Relaxed point defects in ZrSn2O6 (Pbcn)

Each is one defect in a periodic cell, named by the atoms that it adds and removes. Nearby atoms may have rearranged, and its site needn't be the most stable one. Unless it was free, the lattice is the bulk crystal's, which may come from another functional.

Zr in place of one O atom (O95Sn32Zr17, charge +6), loosely relaxed in r2SCAN:
144
Lattice="0 -11.4677 0 0 -5.7338 10.4882 -14.4812 0 0" pbc="T T T"
O -1.353 -9.126 0.22
O -5.849 -6.307 0.272
O -10.925 -0.866 0.308
O -5.921 -0.612 0.334
O -1.09 -6.386 0.397
O -10.948 -3.684 0.429
O -6.184 -3.473 0.445
O -1.316 -3.465 0.37
O -1.161 -0.545 0.441
O -6.331 -9.291 0.523
O -10.834 -9.464 0.635
O -10.673 -6.471 0.552
Sn -8.86 -9.957 0.975
Sn -2.48 -7.636 1.214
Sn -4.779 -4.727 1.212
Sn -4.843 -10.513 1.255
Zr -0.054 -4.818 1.287
Sn -12.108 -2.342 1.324
Sn -2.463 -1.909 1.26
Zr -7.27 -1.836 1.28
Zr -0.315 -10.368 1.357
Zr -7.111 -7.357 1.421
Sn -9.62 -4.831 1.413
Zr -11.793 -11.08 1.547
Sn -12.045 -7.583 1.462
O -13.449 -12.167 2.07
O -3.72 -12.062 2.146
O -8.68 -11.751 2.12
O -3.512 -9.234 2.111
O -3.675 -6.31 2.127
O -3.554 -3.445 2.158
O -12.966 -9.451 2.322
O -13.429 -6.443 2.328
O -8.503 -3.357 2.284
O -8.518 -6.235 2.429
O -13.103 -3.629 2.444
O -8.341 -8.877 2.46
O -1.238 -8.162 2.836
O -5.951 -5.201 2.848
O -11.15 -12.696 2.89
O -1.308 -2.277 2.94
O -5.948 -10.865 2.958
O -6.031 -7.98 3.025
O -1.147 -5.154 3.041
O -6.209 -2.239 3.024
O -1.119 -10.905 3.095
O -10.789 -5.134 3.133
O -10.975 -8.059 3.184
Sn -4.836 -12.433 3.844
Sn -4.746 -6.668 3.848
Sn -2.469 -9.573 3.876
Zr -7.232 -3.947 3.908
Sn -2.446 -3.801 3.851
Zr -14.478 -12.569 3.971
Sn -9.491 -12.411 3.967
Zr -7.136 -9.557 4.024
Zr -0.202 -6.751 4.012
Sn -9.649 -6.716 4.095
Sn -12.127 -4.084 4.206
Sn -12.212 -9.343 4.278
O -3.547 -13.713 4.743
O -3.468 -7.959 4.733
O -3.699 -5.106 4.726
O -8.326 -13.725 4.827
O -13.347 -10.876 4.825
O -3.721 -10.865 4.76
O -8.647 -10.77 4.816
O -13.064 -13.78 4.869
O -8.298 -7.955 4.919
O -8.588 -5.104 4.948
O -13.514 -5.205 4.985
O -13.255 -7.871 5.057
O -5.89 -6.313 5.517
O -1.326 -3.434 5.541
O -1.071 -12.104 5.645
O -10.725 -12.027 5.637
O -5.938 -12.012 5.551
O -1.312 -9.178 5.555
O -6.144 -3.486 5.626
O -6.068 -9.155 5.697
O -10.865 -6.251 5.718
O -10.9 -3.435 5.703
O -10.933 -9.128 5.79
O -1.187 -6.307 5.76
Sn -2.453 -13.373 6.448
Sn -4.785 -4.795 6.429
Zr -7.196 -13.298 6.527
Sn -4.777 -10.501 6.485
Sn -2.463 -7.668 6.518
Sn -11.994 -13.316 6.589
Sn -9.65 -10.499 6.632
Zr -0.059 -10.463 6.59
Zr -7.175 -7.522 6.607
Sn -12.082 -7.518 6.746
Sn -9.645 -4.74 6.662
Zr -0.12 -4.66 6.67
O -3.56 -14.946 7.341
O -3.672 -12.061 7.361
O -3.497 -9.229 7.409
O -3.7 -6.347 7.404
O -13.161 -14.875 7.53
O -8.31 -14.922 7.486
O -13.344 -12.08 7.47
O -8.541 -12.085 7.535
O -13.161 -9.21 7.484
O -8.321 -9.229 7.463
O -8.647 -6.387 7.463
O -13.39 -6.268 7.634
O -1.332 -13.794 8.139
O -5.925 -5.236 8.099
O -5.875 -10.87 8.185
O -1.295 -8.042 8.215
O -10.907 -13.757 8.34
O -6.085 -13.699 8.271
O -10.737 -10.94 8.339
O -1.073 -10.906 8.318
O -6.132 -8.021 8.331
O -10.978 -8.075 8.355
O -10.779 -5.149 8.359
O -1.1 -5.134 8.417
Zr -7.038 -15.337 9.034
Sn -2.523 -15.293 9.064
Sn -4.744 -12.379 9.07
Sn -2.402 -9.578 9.131
Sn -4.793 -6.731 9.121
Sn -12.046 -15.283 9.17
Zr -14.461 -12.59 9.155
Sn -12.088 -9.703 9.152
Zr -7.232 -9.664 9.169
Sn -9.666 -6.798 9.179
Zr -0.056 -6.829 9.232
Sn -9.616 -12.488 9.261
O -8.438 -16.72 9.877
O -3.793 -16.558 9.99
O -3.578 -13.736 9.994
O -3.662 -10.857 10.021
O -3.504 -8.001 10.017
O -13.343 -10.974 10.12
O -13.227 -8.186 10.144
O -8.394 -8.062 10.093
O -13.053 -13.803 10.238
O -8.493 -11.006 10.224
O -8.42 -13.889 10.26
O -13.179 -16.558 10.38

Zr in place of one O atom (O95Sn32Zr17, charge +3, atomic moments summing to 0.9 μB), loosely relaxed in r2SCAN:
144
Lattice="0 -11.4677 0 0 -5.7338 10.4882 -14.4812 0 0" pbc="T T T"
O -1.369 -9.07 0.201
O -5.855 -6.302 0.323
O -1.331 -3.44 0.348
O -5.903 -0.595 0.349
O -11.02 -9.242 0.431
O -6.126 -9.203 0.434
O -1.133 -6.332 0.394
O -10.921 -3.626 0.428
O -6.116 -3.479 0.41
O -10.711 -6.375 0.467
O -10.895 -0.787 0.498
O -1.123 -0.565 0.454
Sn -4.807 -10.508 1.246
Sn -2.485 -7.593 1.219
Sn -4.775 -4.754 1.234
Zr -7.141 -7.502 1.344
Zr -0.073 -4.765 1.316
Zr -7.187 -1.905 1.312
Sn -2.453 -1.914 1.26
Zr -0.423 -10.311 1.362
Sn -12.066 -7.541 1.357
Sn -9.605 -4.831 1.39
Sn -12.065 -2.277 1.377
Zr -11.983 -10.807 1.469
Sn -9.274 -10.411 1.488
O -13.222 -9.264 2.099
O -3.479 -9.236 2.108
O -13.297 -12.159 2.214
O -3.705 -12.07 2.152
O -13.428 -6.391 2.243
O -3.682 -6.309 2.163
O -8.338 -3.497 2.245
O -3.529 -3.469 2.158
O -8.149 -9.093 2.325
O -8.526 -6.33 2.341
O -8.54 -12.138 2.356
O -13.167 -3.607 2.38
O -1.263 -8.131 2.846
O -5.898 -5.153 2.922
O -1.307 -2.285 2.943
O -5.9 -10.863 2.961
O -1.175 -10.904 3.103
O -10.952 -7.97 3.053
O -6.041 -7.98 3.062
O -1.128 -5.181 3.064
O -10.757 -5.131 3.1
O -6.128 -2.277 3.056
O -10.969 -2.241 3.119
Sn -4.815 -12.425 3.866
Sn -2.479 -9.535 3.895
Sn -4.778 -6.657 3.88
Sn -2.429 -3.833 3.863
Zr -0.03 -12.535 4.02
Zr -7.115 -9.592 4.048
Zr -0.012 -6.825 3.97
Sn -9.669 -6.705 4.03
Zr -7.213 -3.949 3.952
Sn -9.586 -12.558 4.057
Sn -11.899 -9.632 4.146
Sn -12.031 -3.907 4.087
O -3.528 -13.713 4.746
O -8.647 -10.831 4.806
O -3.72 -10.845 4.78
O -3.498 -7.948 4.763
O -3.696 -5.112 4.78
O -13.135 -13.766 4.908
O -8.308 -13.79 4.892
O -13.433 -10.885 4.851
O -13.094 -8.053 4.903
O -8.317 -7.977 4.874
O -13.378 -5.186 4.88
O -8.569 -5.149 4.955
O -10.789 -12.018 5.637
O -5.943 -12.002 5.561
O -1.32 -9.144 5.558
O -5.911 -6.296 5.569
O -1.326 -3.445 5.561
O -1.123 -12.075 5.67
O -6.071 -9.143 5.726
O -10.791 -6.298 5.734
O -1.098 -6.349 5.686
O -6.107 -3.472 5.661
O -10.917 -3.438 5.744
O -10.873 -9.141 5.822
Sn -2.46 -13.364 6.462
Sn -4.783 -10.493 6.51
Zr -0.012 -10.405 6.544
Sn -2.438 -7.625 6.51
Sn -4.807 -4.781 6.488
Sn -12.042 -13.307 6.594
Zr -7.173 -13.332 6.578
Sn -9.617 -10.501 6.623
Zr -7.238 -7.51 6.593
Zr -0.037 -4.708 6.557
Sn -12.044 -7.593 6.659
Sn -9.664 -4.754 6.664
O -3.561 -14.925 7.351
O -3.712 -12.068 7.377
O -3.507 -9.193 7.399
O -3.69 -6.319 7.408
O -13.171 -14.885 7.474
O -8.328 -14.942 7.498
O -8.554 -12.076 7.491
O -13.369 -12.046 7.453
O -13.145 -9.181 7.512
O -8.309 -9.205 7.451
O -13.365 -6.313 7.534
O -8.598 -6.318 7.578
O -1.362 -13.728 8.159
O -5.895 -10.862 8.204
O -1.313 -7.976 8.225
O -5.904 -5.139 8.203
O -10.917 -13.695 8.288
O -6.118 -13.718 8.308
O -10.741 -10.89 8.314
O -1.103 -10.83 8.274
O -6.136 -7.964 8.305
O -1.067 -5.092 8.34
O -10.972 -7.991 8.384
O -10.785 -5.108 8.393
Sn -2.496 -15.276 9.041
Sn -12.079 -15.194 9.129
Zr -0.036 -12.477 9.138
Sn -4.787 -12.399 9.099
Sn -2.423 -9.543 9.12
Sn -4.798 -6.685 9.122
Zr -7.203 -15.343 9.192
Sn -9.618 -12.444 9.233
Sn -12.055 -9.633 9.187
Zr -7.23 -9.611 9.167
Zr -0.004 -6.765 9.203
Sn -9.687 -6.715 9.271
O -3.698 -16.581 10.014
O -3.566 -13.72 9.997
O -3.676 -10.849 10.013
O -3.524 -7.98 10.019
O -13.119 -13.659 10.1
O -8.338 -13.744 10.148
O -13.385 -10.864 10.105
O -8.367 -8.003 10.109
O -8.547 -16.648 10.183
O -8.518 -10.904 10.153
O -13.176 -8.069 10.161
O -13.307 -16.515 10.264

Zr in place of one O atom (O95Sn32Zr17, charge +5, atomic moments summing to 0.7 μB), loosely relaxed in r2SCAN:
144
Lattice="0 -11.4677 0 0 -5.7338 10.4882 -14.4812 0 0" pbc="T T T"
O -1.36 -9.116 0.213
O -5.853 -6.297 0.28
O -5.921 -0.605 0.333
O -1.103 -6.375 0.398
O -10.935 -3.679 0.408
O -1.321 -3.468 0.372
O -10.921 -0.82 0.363
O -1.16 -0.549 0.434
O -6.298 -9.27 0.508
O -10.685 -6.466 0.548
O -6.178 -3.458 0.451
O -10.873 -9.466 0.632
Sn -8.926 -9.964 0.988
Sn -2.483 -7.628 1.211
Sn -4.777 -4.719 1.217
Sn -4.839 -10.512 1.253
Zr -0.063 -4.813 1.311
Sn -12.085 -2.334 1.308
Sn -2.453 -1.908 1.261
Zr -7.28 -1.818 1.287
Zr -0.32 -10.349 1.359
Zr -7.112 -7.372 1.413
Sn -9.619 -4.831 1.399
Sn -12.067 -7.592 1.453
Zr -11.812 -11.061 1.667
O -13.456 -12.147 2.096
O -3.723 -12.066 2.145
O -8.688 -11.748 2.143
O -3.518 -9.228 2.109
O -3.681 -6.308 2.129
O -13.048 -9.385 2.227
O -3.545 -3.447 2.164
O -13.43 -6.421 2.31
O -8.482 -3.365 2.261
O -8.329 -8.89 2.449
O -8.503 -6.224 2.419
O -13.106 -3.614 2.426
O -1.248 -8.163 2.827
O -11.152 -12.839 2.909
O -5.938 -5.18 2.866
O -1.302 -2.29 2.94
O -5.943 -10.86 2.961
O -6.037 -7.973 3.029
O -6.21 -2.229 3.025
O -1.146 -10.912 3.09
O -10.962 -7.978 3.15
O -1.133 -5.183 3.06
O -10.766 -5.084 3.128
Sn -4.832 -12.434 3.849
Sn -2.474 -9.568 3.874
Sn -4.75 -6.663 3.853
Zr -7.245 -3.938 3.9
Sn -2.427 -3.82 3.851
Zr -0.005 -12.557 3.987
Sn -9.527 -12.385 3.979
Zr -7.143 -9.558 4.027
Zr -0.124 -6.826 4.01
Sn -9.651 -6.696 4.079
Sn -12.02 -9.506 4.219
Sn -12.125 -4.057 4.185
O -3.543 -13.721 4.74
O -3.479 -7.962 4.738
O -3.696 -5.109 4.735
O -8.339 -13.709 4.814
O -13.388 -10.896 4.835
O -3.725 -10.861 4.762
O -13.091 -13.797 4.889
O -8.626 -10.782 4.852
O -8.297 -7.944 4.91
O -13.163 -8 4.965
O -13.469 -5.244 4.963
O -8.585 -5.099 4.956
O -1.312 -9.164 5.544
O -5.891 -6.316 5.529
O -1.096 -12.105 5.649
O -5.933 -12.02 5.56
O -6.151 -3.484 5.624
O -1.329 -3.453 5.555
O -10.739 -12.023 5.659
O -6.075 -9.156 5.701
O -10.853 -6.255 5.718
O -1.151 -6.339 5.734
O -10.904 -3.436 5.703
O -10.884 -9.125 5.838
Sn -4.792 -4.792 6.431
Sn -2.458 -13.378 6.451
Zr -7.21 -13.306 6.518
Sn -4.78 -10.498 6.489
Sn -2.455 -7.661 6.516
Sn -12.004 -13.331 6.601
Zr -0.042 -10.453 6.555
Zr -7.193 -7.52 6.611
Zr -0.092 -4.69 6.641
Sn -9.636 -10.505 6.662
Sn -12.077 -7.564 6.692
Sn -9.66 -4.749 6.669
O -3.571 -14.941 7.346
O -3.683 -12.063 7.362
O -3.495 -9.223 7.405
O -3.695 -6.339 7.402
O -13.156 -14.902 7.523
O -8.315 -14.93 7.484
O -13.347 -12.083 7.467
O -8.547 -12.097 7.547
O -13.163 -9.218 7.483
O -8.309 -9.226 7.478
O -8.653 -6.386 7.485
O -13.384 -6.304 7.592
O -1.345 -13.776 8.146
O -5.92 -5.223 8.11
O -5.877 -10.86 8.192
O -1.299 -8.02 8.223
O -10.912 -13.771 8.345
O -6.103 -13.691 8.276
O -1.075 -10.891 8.301
O -6.128 -8.01 8.33
O -10.739 -10.941 8.353
O -11.002 -8.056 8.365
O -10.78 -5.138 8.375
O -1.09 -5.124 8.391
Zr -7.048 -15.335 9.047
Sn -2.513 -15.29 9.057
Sn -4.752 -12.376 9.073
Sn -2.394 -9.571 9.127
Sn -4.787 -6.726 9.122
Sn -12.071 -15.294 9.192
Zr -14.474 -12.561 9.151
Sn -12.095 -9.697 9.152
Zr -7.226 -9.651 9.185
Sn -9.697 -6.784 9.203
Zr -0.033 -6.804 9.232
Sn -9.632 -12.497 9.269
O -8.44 -16.718 9.901
O -3.78 -16.558 9.99
O -3.584 -13.733 9.992
O -3.667 -10.849 10.018
O -3.508 -8.002 10.022
O -13.357 -10.953 10.123
O -13.223 -8.171 10.146
O -8.399 -8.048 10.097
O -13.056 -13.768 10.2
O -8.49 -11.01 10.215
O -8.434 -13.899 10.27
O -13.212 -16.568 10.365

Sn in place of one O atom (O95Sn33Zr16, charge +2), loosely relaxed in r2SCAN:
144
Lattice="0 -11.4677 0 0 -5.7338 10.4882 -14.4812 0 0" pbc="T T T"
O -5.882 -6.373 0.339
O -6.092 -3.563 0.344
O -1.362 -3.481 0.299
O -5.889 -0.596 0.293
O -6.143 -9.237 0.413
O -1.317 -9.221 0.351
O -1.089 -6.372 0.422
O -10.748 -6.33 0.449
O -10.947 -3.525 0.446
O -1.085 -0.641 0.448
O -10.968 -9.228 0.506
O -10.783 -0.684 0.488
Sn -4.805 -10.517 1.237
Sn -2.425 -7.658 1.246
Sn -4.777 -4.825 1.215
Zr -7.119 -1.958 1.214
Sn -2.482 -1.922 1.185
Sn -12.066 -7.593 1.302
Zr -7.254 -7.586 1.293
Zr -0.01 -4.707 1.263
Sn -12.083 -2.008 1.268
Sn -9.664 -10.554 1.438
Zr -0.02 -10.441 1.352
Sn -9.634 -4.77 1.36
O -3.718 -12.099 2.127
O -3.519 -9.224 2.133
O -3.669 -6.349 2.148
O -3.557 -3.49 2.109
O -8.194 -12.003 2.165
O -8.334 -9.177 2.225
O -13.217 -9.096 2.237
O -13.368 -6.317 2.221
O -8.363 -3.44 2.245
O -13.301 -12.127 2.348
O -8.532 -6.28 2.296
O -13.122 -3.487 2.282
O -5.869 -5.148 2.933
O -1.368 -2.331 2.858
O -5.84 -10.82 2.988
O -6.112 -7.967 3.01
O -1.335 -8.017 2.971
O -10.905 -7.855 3.027
O -1.121 -5.112 3.003
O -6.102 -2.291 3.027
O -1.164 -10.931 3.06
O -10.728 -5.044 3.101
O -11 -2.099 3.125
Sn -9.228 -12.461 3.809
Sn -4.786 -6.699 3.849
Sn -2.476 -3.845 3.824
Sn -4.815 -12.428 3.853
Sn -11.962 -11.778 3.91
Zr -7.185 -9.56 3.911
Sn -2.462 -9.562 3.87
Zr -0.057 -6.69 3.905
Zr -7.17 -3.93 3.934
Sn -12.04 -9.191 4.024
Sn -9.627 -6.612 4.015
Sn -12.05 -3.836 4.01
Zr -0.389 -12.582 4.116
O -3.529 -13.732 4.74
O -13.039 -13.511 4.815
O -3.706 -10.877 4.774
O -3.542 -7.999 4.763
O -8.334 -7.945 4.825
O -3.687 -5.139 4.771
O -13.434 -5.02 4.85
O -8.269 -13.774 4.877
O -13.641 -10.956 4.897
O -8.576 -10.803 4.873
O -8.554 -5.098 4.947
O -13.166 -7.847 4.982
O -5.913 -6.318 5.538
O -1.238 -3.305 5.454
O -5.922 -12.074 5.561
O -1.337 -9.179 5.564
O -10.832 -12.073 5.671
O -6.126 -9.192 5.664
O -10.791 -6.275 5.706
O -1.143 -6.297 5.656
O -6.097 -3.483 5.658
O -10.978 -3.445 5.728
O -1.295 -12.039 5.78
O -10.911 -9.075 5.802
Sn -2.531 -13.431 6.528
Sn -4.823 -10.519 6.474
Sn -2.445 -7.646 6.472
Sn -4.815 -4.805 6.478
Zr -7.181 -13.33 6.62
Sn -9.676 -10.476 6.591
Zr -0.057 -10.4 6.627
Zr -7.241 -7.551 6.55
Sn -9.682 -4.745 6.645
Zr -0.06 -4.695 6.58
Sn -12.042 -13.401 6.722
Sn -12.023 -7.549 6.712
O -3.517 -15.017 7.384
O -3.754 -12.108 7.399
O -8.345 -9.209 7.424
O -3.538 -9.234 7.367
O -3.713 -6.361 7.37
O -13.157 -14.95 7.539
O -8.337 -14.949 7.472
O -13.403 -12.093 7.454
O -8.606 -12.072 7.467
O -13.142 -9.181 7.519
O -13.406 -6.303 7.488
O -8.59 -6.327 7.54
O -1.34 -13.807 8.182
O -5.937 -10.934 8.17
O -1.331 -8.039 8.17
O -5.92 -5.166 8.179
O -6.106 -13.776 8.3
O -10.782 -10.899 8.291
O -1.132 -10.891 8.316
O -6.135 -8.006 8.261
O -10.811 -5.165 8.332
O -1.133 -5.15 8.3
O -10.92 -13.771 8.373
O -10.961 -7.994 8.402
Sn -2.443 -15.323 9.137
Sn -4.806 -12.459 9.121
Zr -7.24 -9.651 9.109
Sn -2.465 -9.581 9.085
Sn -4.809 -6.701 9.076
Zr -7.252 -15.411 9.202
Zr -0.035 -12.532 9.164
Sn -9.65 -12.436 9.223
Sn -12.046 -9.622 9.208
Zr -0.043 -6.775 9.184
Sn -12.052 -15.352 9.282
Sn -9.661 -6.706 9.263
O -3.698 -16.625 10.014
O -3.515 -13.75 10.012
O -3.698 -10.899 9.989
O -3.55 -8.01 9.966
O -13.384 -16.628 10.145
O -13.141 -13.745 10.096
O -8.327 -13.722 10.053
O -13.371 -10.894 10.066
O -8.56 -10.879 10.126
O -13.209 -8.082 10.123
O -8.33 -8.019 10.055
O -8.638 -16.586 10.153

Sn in place of one O atom (O95Sn33Zr16, charge +4), loosely relaxed in r2SCAN:
144
Lattice="0 -11.4677 0 0 -5.7338 10.4882 -14.4812 0 0" pbc="T T T"
O -1.317 -9.21 0.343
O -5.911 -6.353 0.327
O -1.391 -3.47 0.254
O -5.908 -0.586 0.325
O -6.144 -9.214 0.421
O -1.1 -6.356 0.415
O -6.152 -3.502 0.41
O -10.973 -9.198 0.512
O -10.77 -6.289 0.455
O -10.948 -3.467 0.479
O -10.801 -0.599 0.519
O -1.117 -0.623 0.478
Sn -4.813 -10.501 1.242
Sn -4.836 -4.814 1.226
Sn -2.541 -1.926 1.153
Sn -12.068 -7.561 1.31
Zr -7.255 -7.574 1.307
Sn -2.437 -7.649 1.253
Zr -0.049 -4.655 1.291
Sn -12.078 -1.952 1.314
Zr -7.198 -1.875 1.28
Sn -9.654 -10.477 1.355
Zr -0.051 -10.429 1.375
Sn -9.632 -4.742 1.362
O -3.698 -12.074 2.141
O -3.508 -9.233 2.145
O -3.613 -3.483 2.11
O -8.532 -12.032 2.238
O -8.364 -9.192 2.22
O -13.387 -6.316 2.22
O -3.691 -6.345 2.159
O -13.117 -9.169 2.299
O -8.537 -6.264 2.296
O -13.103 -3.479 2.315
O -8.379 -3.42 2.266
O -13.416 -12.193 2.381
O -1.342 -2.523 2.716
O -1.286 -8.086 2.936
O -5.903 -10.857 2.962
O -6.129 -7.99 3.019
O -10.895 -7.788 3.023
O -5.894 -5.158 2.955
O -1.149 -5.177 2.998
O -6.142 -2.25 3.044
O -10.701 -4.993 3.125
O -1.081 -10.971 3.169
O -10.693 -10.754 3.162
O -11.095 -1.944 3.246
Sn -2.521 -3.915 3.798
Sn -4.817 -12.418 3.851
Zr -7.213 -9.573 3.927
Sn -2.447 -9.576 3.88
Sn -4.81 -6.719 3.862
Zr -0.05 -6.725 3.908
Zr -7.187 -3.912 3.937
Zr -0.509 -12.802 4.002
Sn -9.39 -12.449 3.988
Sn -11.924 -9.172 3.994
Sn -9.604 -6.579 4.027
Sn -12.056 -3.848 4.04
Sn -12.297 -11.793 4.126
O -3.389 -13.642 4.656
O -3.711 -10.865 4.773
O -8.355 -7.957 4.827
O -3.507 -7.99 4.752
O -3.714 -5.149 4.784
O -8.302 -13.78 4.9
O -13.171 -13.563 4.903
O -8.55 -10.856 4.939
O -13.428 -5.054 4.86
O -13.151 -7.899 4.973
O -8.543 -5.093 4.98
O -1.217 -3.281 5.378
O -10.829 -12.101 5.65
O -5.897 -12.085 5.571
O -1.287 -9.194 5.558
O -5.913 -6.331 5.56
O -6.085 -3.46 5.649
O -1.13 -12.023 5.734
O -6.144 -9.198 5.657
O -10.794 -6.282 5.714
O -1.142 -6.293 5.653
O -10.921 -9.125 5.768
O -10.996 -3.445 5.752
Sn -2.482 -13.386 6.508
Sn -4.835 -10.512 6.472
Sn -2.449 -7.628 6.476
Sn -4.826 -4.793 6.488
Zr -7.19 -13.318 6.616
Sn -9.662 -10.471 6.635
Zr -7.258 -7.551 6.559
Zr -0.064 -4.7 6.58
Zr -0.127 -10.385 6.743
Sn -12.04 -7.552 6.709
Sn -9.682 -4.75 6.671
Sn -12.039 -13.429 6.777
O -3.484 -14.992 7.339
O -3.535 -9.226 7.342
O -13.397 -12.05 7.412
O -3.718 -12.081 7.394
O -3.719 -6.347 7.384
O -8.343 -14.938 7.48
O -8.626 -12.084 7.487
O -13.137 -9.198 7.514
O -8.353 -9.196 7.458
O -13.422 -6.308 7.504
O -13.173 -14.951 7.58
O -8.607 -6.333 7.551
O -1.321 -13.775 8.169
O -5.932 -10.909 8.177
O -1.325 -8.056 8.159
O -5.93 -5.139 8.182
O -6.107 -13.755 8.299
O -10.802 -10.894 8.303
O -1.155 -10.869 8.322
O -6.149 -7.989 8.27
O -1.134 -5.139 8.305
O -10.934 -13.771 8.417
O -10.972 -7.996 8.396
O -10.818 -5.163 8.359
Sn -2.454 -15.305 9.124
Sn -4.807 -12.44 9.114
Sn -2.526 -9.56 9.083
Sn -4.846 -6.672 9.082
Zr -7.243 -15.369 9.199
Zr -0.023 -12.535 9.21
Sn -9.655 -12.424 9.246
Sn -12.05 -9.603 9.239
Zr -7.228 -9.62 9.153
Zr -0.067 -6.77 9.21
Sn -12.069 -15.369 9.311
Sn -9.676 -6.711 9.274
O -3.596 -7.996 9.949
O -3.715 -16.606 10.01
O -3.514 -13.732 10.007
O -3.731 -10.878 10.003
O -8.603 -16.606 10.144
O -13.156 -13.754 10.13
O -8.349 -13.722 10.08
O -13.4 -10.873 10.077
O -8.574 -10.859 10.129
O -8.354 -7.999 10.092
O -13.401 -16.629 10.196
O -13.204 -8.057 10.154

Sn in place of one O atom (O95Sn33Zr16, charge +6), loosely relaxed in r2SCAN:
144
Lattice="0 -11.4677 0 0 -5.7338 10.4882 -14.4812 0 0" pbc="T T T"
O -1.36 -9.061 0.183
O -5.844 -6.307 0.297
O -1.302 -3.409 0.339
O -1.107 -6.352 0.384
O -10.913 -3.698 0.412
O -6.152 -3.458 0.428
O -5.907 -0.617 0.351
O -6.311 -9.288 0.526
O -10.656 -6.454 0.519
O -10.838 -0.859 0.534
O -1.093 -0.521 0.499
O -10.821 -9.434 0.607
Sn -8.899 -10.047 1.057
Sn -12.001 -10.914 1.24
Sn -2.492 -7.591 1.206
Sn -4.778 -4.723 1.224
Sn -4.832 -10.508 1.254
Zr -0.059 -4.758 1.278
Zr -7.236 -1.87 1.308
Sn -2.453 -1.889 1.264
Zr -0.423 -10.268 1.378
Sn -12.028 -7.518 1.446
Zr -7.108 -7.401 1.412
Sn -9.596 -4.841 1.426
Sn -12.014 -2.356 1.401
O -3.478 -9.235 2.095
O -3.68 -6.298 2.144
O -13.132 -12.196 2.234
O -3.705 -12.046 2.155
O -8.738 -11.847 2.193
O -3.536 -3.437 2.151
O -13.003 -9.449 2.274
O -13.449 -6.441 2.279
O -8.383 -3.439 2.266
O -8.517 -6.29 2.417
O -13.155 -3.655 2.397
O -8.336 -8.927 2.48
O -1.206 -8.182 2.803
O -5.954 -10.873 2.946
O -5.935 -5.193 2.866
O -1.288 -2.26 2.935
O -6.04 -7.996 3.043
O -1.162 -5.148 3.026
O -6.178 -2.249 3.047
O -1.128 -10.898 3.104
O -10.806 -5.228 3.104
O -10.91 -2.316 3.132
O -10.982 -8.091 3.153
Sn -4.828 -12.419 3.851
Sn -2.473 -9.544 3.887
Sn -4.766 -6.664 3.857
Zr -7.21 -3.967 3.948
Sn -2.445 -3.795 3.854
Sn -9.541 -12.55 3.979
Zr -0.008 -12.549 4.007
Zr -0.143 -6.703 3.982
Zr -7.145 -9.601 4.056
Sn -9.657 -6.73 4.089
Sn -12.027 -3.942 4.121
Sn -12.202 -9.361 4.246
O -3.533 -13.692 4.739
O -3.466 -7.936 4.733
O -3.703 -5.099 4.734
O -13.37 -10.842 4.832
O -8.653 -10.846 4.805
O -3.727 -10.841 4.761
O -8.296 -13.771 4.859
O -13.112 -13.748 4.895
O -8.318 -7.982 4.925
O -13.445 -5.139 4.912
O -13.234 -7.872 5.029
O -8.596 -5.12 4.952
O -5.943 -11.985 5.548
O -5.911 -6.291 5.526
O -1.33 -3.421 5.546
O -10.786 -12.003 5.557
O -1.321 -9.165 5.562
O -1.073 -12.077 5.661
O -6.072 -9.141 5.71
O -10.826 -6.282 5.748
O -1.16 -6.297 5.728
O -6.117 -3.47 5.656
O -10.938 -9.134 5.78
O -10.943 -3.455 5.791
Sn -4.783 -4.792 6.444
Sn -2.457 -13.355 6.452
Zr -7.183 -13.293 6.528
Sn -4.778 -10.484 6.496
Sn -2.452 -7.64 6.512
Sn -12.023 -13.273 6.569
Sn -9.646 -10.5 6.6
Zr -0.053 -10.418 6.607
Zr -7.2 -7.514 6.607
Zr -0.082 -4.672 6.606
Sn -12.069 -7.525 6.737
Sn -9.652 -4.75 6.675
O -3.569 -14.923 7.336
O -3.686 -12.047 7.364
O -3.504 -9.199 7.408
O -3.697 -6.332 7.405
O -8.321 -14.924 7.497
O -13.219 -14.805 7.506
O -8.56 -12.088 7.503
O -13.351 -12.034 7.472
O -13.151 -9.175 7.51
O -8.326 -9.226 7.457
O -8.641 -6.367 7.511
O -13.378 -6.258 7.607
O -5.908 -5.201 8.133
O -1.362 -13.739 8.155
O -5.883 -10.859 8.193
O -1.29 -8.022 8.201
O -10.909 -13.699 8.303
O -6.106 -13.683 8.296
O -10.734 -10.916 8.312
O -1.084 -10.873 8.316
O -6.141 -7.996 8.326
O -10.979 -8.024 8.39
O -10.783 -5.124 8.422
O -1.092 -5.115 8.384
Sn -2.524 -15.282 9.036
Zr -7.068 -15.318 9.057
Sn -12.063 -15.192 9.074
Sn -4.753 -12.366 9.081
Sn -2.416 -9.552 9.126
Sn -4.798 -6.712 9.125
Zr 0 -12.552 9.156
Sn -9.596 -12.468 9.247
Sn -12.066 -9.672 9.177
Zr -7.239 -9.643 9.168
Sn -9.664 -6.779 9.232
Zr -0.041 -6.814 9.221
O -8.428 -16.739 9.941
O -3.756 -16.56 10.002
O -3.593 -13.731 9.996
O -3.664 -10.841 10.026
O -3.491 -7.968 10.015
O -13.354 -10.932 10.112
O -8.398 -8.06 10.118
O -13.307 -16.479 10.234
O -13.033 -13.765 10.224
O -8.473 -11.002 10.215
O -13.159 -8.089 10.182
O -8.437 -13.905 10.271
